Relaxed point defects in Ag2SnTe3Ca6 (C2/m)

Each is one defect in a periodic cell, named by the atoms that it adds and removes. Nearby atoms may have rearranged, and its site needn't be the most stable one. Unless it was free, the lattice is the bulk crystal's, which may come from another functional.

One Ag vacancy (Ag9Ca30Sn5Te15, net moment 1 μB), relaxed in r2SCAN+rVV10:
59
Lattice="-10.1945 0 7.4043 0 13.2263 0 -8.9968 -19.8394 -7.5111" pbc="T T T"
Ca -7.749 -15.329 -5.617
Ca -11.427 -13.222 -5.584
Ca -7.752 -11.105 -5.645
Ca -7.587 -6.617 -5.564
Te -10.259 -15.541 -3.787
Te -10.251 -10.911 -3.788
Te -6.416 -8.926 -3.769
Te -10.253 -6.611 -3.789
Te -6.421 -4.298 -3.769
Te -6.413 0.009 -3.758
Ca -16.599 -17.72 -1.956
Ca -16.597 -8.738 -1.955
Ca -12.925 -6.614 -2.01
Ca -5.247 -6.613 -1.969
Ca -9.086 0.002 -1.987
Ca -12.763 -15.348 -1.93
Ca -12.755 -11.1 -1.938
Ca -8.916 -8.736 -1.913
Ca -8.92 -4.487 -1.909
Ca -5.082 -2.122 -1.887
Ca -5.075 2.131 -1.884
Ag -15.373 -15.367 -0.086
Ag -15.348 -11.088 -0.088
Ag -11.511 -8.75 -0.064
Sn -15.358 -6.613 -0.087
Ag -11.519 -4.475 -0.065
Sn -11.516 0.004 -0.063
Sn -7.675 -6.61 -0.043
Ag -7.68 -2.137 -0.042
Sn -3.834 0 -0.02
Ag -7.672 2.139 -0.042
Ag -3.818 4.473 -0.02
Sn 0 6.603 0
Ag -3.843 8.751 -0.019
Ag 0 11.086 0
Ca -14.109 -8.735 1.781
Ca -14.116 -4.482 1.777
Ca -10.276 -2.123 1.806
Ca -10.271 2.126 1.802
Ca -2.593 2.12 1.849
Ca -6.429 4.492 1.824
Ca -6.436 8.74 1.831
Ca -2.594 11.101 1.848
Ca -10.106 -6.611 1.88
Ca -13.944 0 1.862
Ca -6.266 -0.001 1.903
Te -12.778 -6.604 3.651
Te -12.776 -2.313 3.662
Te -8.938 0.003 3.682
Te -12.77 2.315 3.662
Te -5.097 2.314 3.702
Te -8.933 4.298 3.68
Te -5.097 6.614 3.702
Te -8.94 8.928 3.682
Te -5.097 10.914 3.702
Ca -11.604 -0.004 5.457
Ca -11.443 4.51 5.51
Ca -7.764 6.617 5.477
Ca -11.44 8.735 5.539
